Relaxed crystal structures

Ac3Ag3Bi4 (I-43d), relaxed in r2SCAN:
{"group": "I-43d", "cell": {"a": 10.651}, "sites": [["Ac", "12a", 0.375, 0, 0.25], ["Ag", "12b", 0.875, 0, 0.25], ["Bi", "16c", 0.0821, 0.0821, 0.0821]]}
